Relaxed crystal structures

Sc2N (R-3m), relaxed in PBEsol:
{"group": "R-3m", "cell": {"a": 3.192, "c": 15.871}, "sites": [["Sc", "6c", 0, 0, 0.2572], ["N", "3a", 0, 0, 0]]}

Re2N (P-31m), relaxed in r2SCAN:
{"group": "P-31m", "cell": {"a": 4.883, "c": 5.15}, "sites": [["Re", "6k", 0.3546, 0, 0.2229], ["N", "1a", 0, 0, 0], ["N", "2d", "1/3", "2/3", 0.5]]}
